Relaxed structures: amorphous Ta36Nb33Al31 oxide

A learned potential made each cell by melting and quenching, and DFT then relaxed it at 0 K.

A cell of the glass, with its volume free (Al10Nb11O70Ta11), relaxed in r2SCAN+rVV10:
102
Lattice="11.0347 0 0 0 11.0347 0 0 0 11.0347" pbc="T T T"
Nb 3.049 5.415 0.048
O 0.263 2.214 0.192
O 2.192 7.363 0.174
Al 5.909 3.398 0.364
O 8.757 6.465 0.361
Ta 4.343 0.23 0.485
O 9.747 0.186 0.588
Ta 0.715 0.446 0.66
O 2.597 0.918 0.678
O 1.325 4.425 0.694
O 4.531 4.556 0.693
O 5.179 1.827 0.94
Nb 8.201 1.053 1.083
O 1.151 9.434 1.098
O 8.864 8.741 1.243
O 7.185 10.671 1.578
O 7.297 3.146 1.801
O 4.606 9.942 1.813
Al 9.151 7.093 1.955
Ta 1.538 7.754 2.01
O 2.411 5.99 2.153
O 10.874 6.965 2.279
O 0.552 0.547 2.605
O 10.351 3.814 2.551
Nb 1.006 4.534 2.676
Al 7.767 9.312 2.7
O 9.073 1.535 2.802
O 8.013 7.545 3.203
Nb 8.411 3.403 3.27
O 2.576 8.519 3.346
O 4.92 7.315 3.439
O 2.157 3.259 3.454
O 9.187 9.984 3.456
Nb 4.457 9.249 3.565
O 8.497 5.178 3.762
Ta 10.315 0.303 3.931
O 6.423 9.63 3.912
O 0.663 5.488 4.303
O 3.734 10.804 4.274
O 3.788 5.046 4.634
O 7.429 2.66 4.661
Al 8.005 6.63 4.764
O 0.444 10.204 4.987
O 10.39 1.867 5.06
O 4.591 2.23 5.215
Ta 3.095 3.415 5.162
Ta 4.801 6.58 5.164
O 6.472 5.923 5.414
O 4.586 8.53 5.624
Al 6.305 1.9 5.718
Al 7.004 9.835 5.659
O 7.717 8.157 5.793
O 8.503 10.956 5.779
O 5.781 0.198 5.943
O 2.173 1.585 5.879
O 0.794 7.642 5.873
O 1.425 3.838 5.975
Ta 3.737 0.419 6.13
Nb 0.147 5.502 6.142
O 9.414 6.405 6.063
Ta 0.336 2.32 6.648
Nb 0.729 9.267 6.56
O 2.695 9.927 6.61
O 10.231 3.9 6.704
O 3.672 6.61 6.866
Al 8.796 7.705 7.117
O 3.696 3.929 7.203
Al 3.55 8.363 7.215
O 10.91 0.371 7.26
O 6.293 2.614 7.321
O 9.989 9.012 7.32
O 7.25 9.815 7.516
O 1.248 5.74 7.579
Nb 9.063 10.95 7.598
O 3.991 1.169 7.84
O 8.563 1.624 8.033
Al 4.667 2.751 8.1
Al 2.958 5.366 8.074
O 7.896 4.698 8.182
O 1.94 8.429 8.253
O 4.806 8.833 8.315
O 0.733 2.575 8.488
O 8.648 7.172 8.809
Ta 7.462 3.019 8.937
Nb 6.232 9.575 9.15
O 8.604 10.131 9.446
O 3.732 6.152 9.515
O 5.507 3.096 9.586
O 2.302 4.271 9.565
O 9.443 3.451 9.742
Nb 8.816 5.366 9.807
O 10.735 5.471 9.855
O 0.882 10.701 9.922
O 5.565 0.046 10.013
Ta 0.42 3.67 10.018
Ta 1.734 8.997 10.074
O 10.765 8.347 10.163
O 6.841 8.388 10.376
Nb 8.976 8.524 10.4
O 3.358 9.798 10.436
O 7.568 1.789 10.528
O 7.292 4.377 10.588

A cell of the glass, with its volume free (Al10Nb10O70Ta12), relaxed in r2SCAN+rVV10:
102
Lattice="11.1634 0 0 0 11.1634 0 0 0 11.1634" pbc="T T T"
O 3.061 9.612 0.042
O 4.462 2.329 0.244
O 10.867 7.765 0.16
O 5.532 8.528 0.166
O 9.365 4.976 0.33
Al 2.415 2.93 0.45
O 8.567 9.642 0.648
O 0.608 2.957 0.697
Al 10.124 3.526 1.007
O 6.582 1.103 1.092
O 3.386 7.174 1.104
O 6.633 5.724 1.349
O 2.962 4.331 1.481
Ta 4.075 8.968 1.48
Nb 7.974 11.007 1.786
Nb 4.668 1.467 1.866
Ta 10.061 7.834 1.92
O 4.662 10.772 2.035
O 2.771 1.953 2.114
O 9.498 0.515 2.406
Ta 3.507 5.803 2.358
O 8.327 7.404 2.392
O 9.394 3.569 2.607
O 10.981 6.463 2.694
O 5.48 8.038 2.693
O 10.706 9.328 2.766
Al 6.766 6.636 2.914
O 2.841 9.181 3.02
O 5.421 2.653 3.076
O 7.195 10.215 3.234
O 5.134 5.476 3.31
O 0.551 1.153 3.56
O 2.283 6.232 3.582
O 0.927 3.928 3.746
Al 10.78 10.817 3.721
Ta 1.894 2.334 3.857
Al 0.644 5.672 4.04
Al 6.135 9.054 4.012
O 7.365 5.212 4.073
Ta 8.962 3.938 4.327
O 3.111 0.804 4.52
Nb 5.635 3.946 4.451
O 3.536 3.602 4.611
O 6.919 7.604 4.69
Ta 3.018 10.082 4.664
O 7.302 2.91 4.777
O 9.397 10.767 4.792
O 10.011 5.407 4.913
O 4.849 9.759 4.902
O 0.942 10.233 5.018
O 9.921 2.57 5.282
O 0.948 6.419 5.659
O 5.375 5.485 5.863
O 1.612 2.571 6.046
Nb 6.984 6.304 6.12
O 5.271 3.037 6.241
O 7.138 0.873 6.262
Ta 8.921 0.163 6.432
O 2.666 9.196 6.372
Ta 3.368 3.401 6.616
O 7.789 4.524 6.65
Nb 10.7 6.296 6.776
O 8.891 7.027 6.85
Ta 10.971 2.518 6.947
Nb 7.216 2.644 6.948
O 10.863 0.37 6.95
O 10.877 4.343 7.097
Nb 1.103 9.979 7.053
O 8.473 9.764 7.199
O 0.052 8.274 7.287
O 8.999 2.023 7.514
O 3.045 5.038 7.482
O 6.544 7.418 7.564
O 2.181 0.07 7.96
Al 8.169 8.248 8.011
O 3.414 2.375 8.11
O 6.339 2.529 8.541
O 10.974 6.175 8.734
O 0.144 2.328 8.818
O 4.251 8.388 8.857
O 1.271 9.305 9.117
Al 3.114 0.977 9.154
Nb 3.142 5.565 9.345
O 9.462 8.598 9.256
O 7.178 9.12 9.323
Nb 0.02 7.856 9.477
O 4.767 0.54 9.63
Ta 5.852 7.809 9.668
Al 2.813 8.74 9.739
O 7.407 6.481 9.817
O 2.082 7.07 9.81
O 4.858 5.928 9.852
O 7.645 0.412 9.966
Al 8.667 10.082 10.068
O 10.304 10.989 10.102
Ta 6.231 1.566 10.239
O 2.556 4.108 10.181
Ta 11.126 1.457 10.45
O 2.033 1.399 10.539
O 6.902 3.403 10.776
O 9.561 2.204 11.145
Nb 7.555 5.104 11.085

A cell of the glass, with its volume free (Al9Nb10O66Ta11), relaxed in r2SCAN+rVV10:
96
Lattice="11.1864 0 0 0 11.1864 0 0 0 11.1864" pbc="T T T"
Nb 2.199 5.13 0.13
Nb 7.13 2.831 0.203
O 0.229 5.41 0.279
O 7.382 6.364 0.321
O 3.25 0.849 0.449
O 3.071 3.532 0.635
O 0.471 2.218 0.72
O 9.999 7.57 0.79
O 7.759 8.942 1.036
O 5.24 10.019 1.006
O 5.16 7.278 1.248
O 8.114 1.612 1.334
O 6.696 4.074 1.411
Ta 9.978 1.337 1.473
Al 2.12 2.327 1.507
Al 6.139 5.768 1.663
O 1.957 6.196 1.84
Ta 11.152 6.534 1.814
Ta 3.941 10.996 1.902
Nb 6.164 8.583 1.973
O 10.553 10.933 2.255
O 2.911 9.502 2.447
O 4.584 5.129 2.466
O 2.417 1.044 2.761
O 1.75 3.664 2.849
O 10.199 2.623 2.913
O 10.274 5.326 2.917
O 7.044 6.774 2.877
O 5.098 0.638 3.057
O 0.447 8.092 3.089
Ta 3.034 5.156 3.421
O 9.027 8.421 3.491
O 5.686 9.016 3.764
Nb 10.24 9.808 3.773
O 3.162 7.048 3.933
Ta 0.029 3.821 4.01
Nb 2.204 8.606 3.977
O 8.824 11.083 4.085
O 1.018 10.332 4.178
Ta 8.222 6.917 4.468
O 7.878 5 4.609
O 1.082 5.446 4.597
Ta 2.085 0.77 4.68
Al 5.401 1.184 4.684
O 0.953 2.161 4.736
O 6.023 2.797 4.67
O 3.666 4.577 5.042
O 3.468 9.474 5.135
O 3.756 1.242 5.305
O 9.812 6.766 5.466
O 6.58 0.235 5.588
O 7.018 7.71 5.598
O 10.455 3.733 5.699
Nb 5.165 8.539 5.657
O 10.183 9.98 5.736
Ta 7.142 3.766 5.752
Al 0.315 6.545 5.8
O 1.092 8.168 5.837
O 8.339 2.161 5.858
Nb 8.42 0.164 5.951
O 4.458 6.985 6.313
Al 4.307 5.241 6.528
O 1.658 11.052 6.452
Al 0.503 9.666 6.602
O 5.876 4.588 6.82
Al 9.696 2.776 6.998
O 1.334 2.493 7.249
O 5.527 9.475 7.183
O 8.118 10.089 7.324
O 9.747 1.006 7.425
O 8.378 4.016 7.434
O 0.581 5.796 7.36
O 3.156 4.66 7.704
Ta 1.405 4.276 7.984
Nb 1.48 0.838 8.152
O 0.302 10.259 8.276
O 10.492 3.546 8.538
Nb 6.632 10.022 8.736
O 3.07 1.144 8.966
Ta 8.809 4.51 9.241
Ta 9.709 10.952 9.237
O 7.829 0.272 9.374
O 0.192 1.288 9.428
O 9.081 6.301 9.455
O 5.183 10.842 9.511
O 6.927 8.473 9.649
O 9.456 9.209 9.727
O 1.37 3.866 9.845
O 7.118 4.002 9.83
Al 4.316 0.988 10.209
O 3.026 6.124 10.179
Al 11.094 2.857 10.264
O 9.384 3.282 10.757
Nb 8.402 7.714 10.836
O 5.59 1.984 10.884
O 9.879 0.373 11.007

A cell of the glass, with its volume free (Al10Nb11O70Ta11), relaxed in r2SCAN+rVV10:
102
Lattice="11.0919 0 0 0 11.0919 0 0 0 11.0919" pbc="T T T"
Nb 2.017 0.447 0.068
O 11.086 5.297 0.125
O 10.118 8.172 0.062
Nb 6.496 2.747 0.214
O 3.27 10.037 0.191
O 0.812 9.982 0.61
O 6.097 10.059 0.587
O 2.414 4.34 0.689
O 10.195 2.507 0.822
O 5.872 6.169 0.944
Al 7.58 10.732 0.945
Al 2.064 8.711 0.959
O 2.278 1.799 1.248
O 7.651 1.399 1.373
Al 1.229 5.536 1.381
O 8.876 6.273 1.585
O 6.004 3.738 1.676
O 1.501 7.202 1.842
Al 9.172 1.894 2.238
O 8.315 9.771 2.242
O 10.287 0.456 2.287
Al 2.476 3.286 2.321
Al 5.302 5.294 2.39
O 2.507 9.317 2.586
O 8.743 3.568 2.713
O 1.033 4.445 2.789
O 4.516 6.931 2.875
O 3.862 4.34 3.072
Ta 8.47 5.306 3.118
Nb 9.594 10.262 3.444
O 10.879 8.851 3.451
O 6.69 5.648 3.578
O 2.312 2.264 3.797
Ta 1.576 8.309 3.815
O 8.908 1.272 4.042
O 5.874 9.468 4.006
O 9.816 5.733 4.344
O 1.486 6.5 4.437
Nb 5.037 7.832 4.35
O 10.742 3.119 4.742
Ta 0.561 4.88 4.726
Al 3.792 4.452 4.843
O 3.376 8.524 4.919
O 8.401 9.911 5.002
O 2.611 0.06 5.062
O 6.329 0.963 5.189
O 10.781 11.026 5.201
O 4.557 5.924 5.422
Nb 9.938 1.68 5.541
O 2.167 4.138 5.496
Ta 2.546 1.898 5.589
O 4.309 2.872 5.557
Ta 6.66 10.312 5.638
O 6.478 7.616 5.708
O 1.254 9.048 5.665
O 6.522 4.123 5.919
Al 6.006 2.479 6.027
O 8.422 2.346 6.541
Ta 6.244 5.879 6.51
O 10.118 8.143 6.454
O 4.962 9.821 6.509
Nb 3.073 9.928 6.466
O 11.059 5.19 6.579
O 0.959 1.968 6.764
Ta 10.987 9.873 6.821
O 8.136 5.937 7.04
O 3.602 0.913 7.125
Nb 9.881 6.461 7.203
O 7.49 10.778 7.441
O 10.037 0.549 7.475
O 1.495 10.486 7.617
O 6.133 1.977 7.742
O 3.018 8.296 7.661
Ta 8.134 1.313 8.162
O 5.47 6.121 8.157
Al 0.313 1.661 8.448
O 3.759 3.299 8.727
O 2.046 5.674 8.657
O 10.457 9.346 8.664
Ta 4.53 1.363 8.768
O 9.818 2.494 8.858
O 10.186 6.436 9.004
Nb 3.13 7.246 9.162
O 4.995 10.739 9.187
O 1.005 3.152 9.492
O 2.751 1.07 9.611
Nb 2.619 4.263 9.752
O 0.331 0.547 9.94
O 7.552 1.778 9.853
O 4.814 7.993 9.987
O 6.307 4.297 10.14
O 7.677 6.984 10.084
O 3.942 5.677 10.216
Ta 5.917 6.147 10.229
O 2.014 7.931 10.404
Ta 10.409 9.935 10.408
Nb 10.289 3.54 10.472
O 8.762 4.531 10.532
Al 4.899 9.677 10.59
O 4.98 1.933 10.723
O 8.752 10.629 10.68
Nb 9.343 6.52 10.813

A cell of the glass, with its volume free (Al10Nb10O70Ta12), relaxed in r2SCAN+rVV10:
102
Lattice="11.2603 0 0 0 11.2603 0 0 0 11.2603" pbc="T T T"
O 3.788 1.527 0.094
Al 8.213 2.297 0.051
O 6.838 8.653 0.306
Nb 0.087 8.629 0.397
O 6.518 2.077 0.475
O 1.328 1.997 0.562
Nb 5.204 0.632 0.716
O 4.495 10.121 0.697
O 9.151 1.029 0.765
O 8.096 3.886 0.898
Ta 9.606 5.167 1.113
O 8.186 6.573 1.142
Al 6.29 3.847 1.282
O 2.562 5.533 1.347
O 4.368 7.411 1.329
O 10.892 6.652 1.483
O 10.156 9.552 1.571
O 10.848 3.855 1.688
O 1.593 8.501 1.692
O 5.968 5.537 2.082
Nb 0.654 2.32 2.173
Al 4.137 5.931 2.218
Ta 9.261 11.175 2.224
O 7.561 10.389 2.258
Ta 1.369 6.466 2.369
O 5.264 0.383 2.614
O 11.124 0.691 2.705
O 5.985 3.094 2.872
O 9.115 5.208 3.121
Ta 7.433 6.465 3.128
O 2.185 2.383 3.155
O 6.541 8.097 3.211
Ta 6.034 10.011 3.395
O 3.874 4.694 3.469
O 2.909 6.972 3.511
O 4.297 9.24 3.547
O 2.41 11.005 3.459
O 0.857 5.158 3.65
Nb 2.452 9.141 3.601
O 8.787 1.096 3.676
O 0.489 7.97 3.775
O 10.714 2.879 4.136
Al 10.463 4.617 4.128
O 8.796 7.542 4.199
Nb 5.483 3.885 4.44
O 10.1 10.369 4.431
O 6.718 5.401 4.537
Ta 2.725 1.259 4.737
Nb 10.26 8.509 4.709
Ta 10.351 1.135 4.816
O 3.625 2.94 5.087
Nb 2.773 4.976 5.134
O 6.48 10.574 5.064
O 1.007 1.035 5.426
O 2.182 9.082 5.412
O 6.136 2.685 5.647
O 10.363 5.281 5.719
O 3.996 0.353 5.78
O 4.311 5.253 5.955
O 1.685 6.344 6.118
O 1.537 3.847 6.19
O 10.86 8.243 6.413
Al 5.558 11.22 6.449
O 9.647 1.42 6.486
Al 1.361 8.019 6.54
Ta 0.296 4.919 7.106
Al 6.534 2.761 7.336
O 7.972 3.773 7.312
O 6.509 1.009 7.589
O 5.75 9.94 7.658
O 0.046 10.949 7.9
O 10.627 3.455 7.994
O 9.875 5.961 8.224
O 1.726 8.504 8.175
Nb 10.287 1.159 8.363
O 5.599 3.763 8.42
O 1.034 5.953 8.581
Ta 8.91 4.371 8.75
Al 1.34 10.119 8.836
Nb 7.044 10.593 8.829
O 8.791 0.161 8.931
O 2.542 0.101 9.058
O 2.655 3.052 9.086
O 7.776 8.825 9.114
O 3.621 5.872 9.204
Al 2.32 7.115 9.331
Ta 5.278 5.178 9.586
O 0.249 1.588 9.657
O 8.769 2.69 9.724
O 7.548 5.527 9.655
Al 10.889 6.435 9.665
Nb 2.211 1.682 10.026
O 5.81 7.094 10.001
O 3.372 8.357 10.075
O 6.227 11.102 10.376
Ta 7.768 7.501 10.481
O 9.79 7.712 10.488
O 0.595 9.885 10.459
O 10.15 5.03 10.551
O 0.992 7.195 10.596
O 5.188 4.384 11.237
Ta 4.817 8.423 11.193

A cell of the glass, with its volume free (Al10Nb11O70Ta11), relaxed in r2SCAN+rVV10:
102
Lattice="11.3048 0 0 0 11.3048 0 0 0 11.3048" pbc="T T T"
O 0.66 1.725 0.18
Ta 3.804 10.174 0.224
Al 10.384 5.409 0.467
Ta 0.826 8.379 0.697
O 4.311 0.562 1.048
O 2.212 9.669 1.064
O 7.576 3.333 1.23
O 5.961 5.052 1.209
Ta 4.024 4.74 1.282
O 7.125 7.498 1.259
O 5 9.251 1.29
Nb 0.73 2.996 1.498
O 4.061 6.594 1.52
Nb 8.733 8.358 1.537
O 10.607 9.037 1.541
O 9.539 6.505 1.627
Al 5.468 7.69 1.842
O 10.685 4.4 2.003
O 2.193 4.569 2.039
O 1.341 7.212 2.014
O 4.753 3.093 2.199
O 2.298 2.029 2.298
O 7.93 9.735 2.629
Ta 3.985 1.326 2.726
O 11.103 1.865 2.75
Nb 6.713 3.98 2.84
Al 1.793 5.974 3.148
O 5.858 0.418 3.25
O 8.193 4.914 3.399
Nb 9.904 5.829 3.491
O 9.41 7.736 3.556
O 5.689 7.873 3.599
O 5.447 5.177 3.759
O 3.451 11.057 3.898
O 0.339 5.65 4.039
O 10.583 10.555 4.045
Nb 7.101 10.689 4.048
O 8.415 0.755 4.349
Ta 10.438 1.083 4.306
O 6.785 2.733 4.26
O 3.018 6.286 4.317
O 4.138 2.182 4.61
Al 9.917 9.032 4.598
O 9.622 2.927 4.756
Ta 4.774 6.705 4.76
O 8.408 9.539 5.321
O 9.506 5.779 5.472
O 1.543 9.876 5.504
Nb 3.338 10.192 5.546
O 4.029 8.524 5.558
Ta 8.084 2.509 5.661
O 10.897 8.23 5.797
O 6.153 10.365 5.769
O 0.116 1.279 5.886
Nb 4.326 2.296 6.381
O 5.508 6.356 6.443
O 3.62 0.491 6.786
O 3.288 3.713 6.776
O 8.841 1.238 6.867
O 6.179 2.609 6.86
O 8.312 3.96 6.906
Nb 0.609 9.071 7.048
Ta 7.385 9.277 6.98
O 8.46 7.659 7.103
Ta 9.08 5.895 7.244
O 10.811 10.522 7.561
Ta 10.598 1.243 7.746
O 1.417 7.557 7.86
O 2.522 9.862 7.897
Al 6.795 3.904 8.018
O 6.045 8.429 8.026
O 7.409 5.635 8.177
O 10.63 3.02 8.29
O 8.174 10.2 8.323
O 5.121 4.583 8.355
Al 2.795 0.341 8.465
O 10.617 5.752 8.501
Nb 5.577 6.648 8.513
O 1.117 0.996 8.611
O 3.682 2.051 8.708
O 3.775 6.848 8.747
O 10.533 8.447 8.754
Nb 3.433 3.881 8.877
O 1.734 4.55 8.852
Al 2.906 8.401 8.967
Al 0.059 4.237 9.254
Al 0.335 7.162 9.3
O 9.894 0.613 9.463
Nb 9.749 9.983 9.609
O 7.002 3.315 9.665
O 4.159 9.242 9.953
O 2.687 0.066 10.243
O 6.166 6.099 10.238
O 1.701 8.05 10.219
Al 0.949 0.437 10.354
O 0.101 10.204 10.617
O 3.716 4.209 10.83
O 8.955 5.097 10.765
O 0.185 4.182 11.016
Ta 7.235 4.553 11.016
O 11.117 6.863 10.992
O 8.79 9.216 11.024
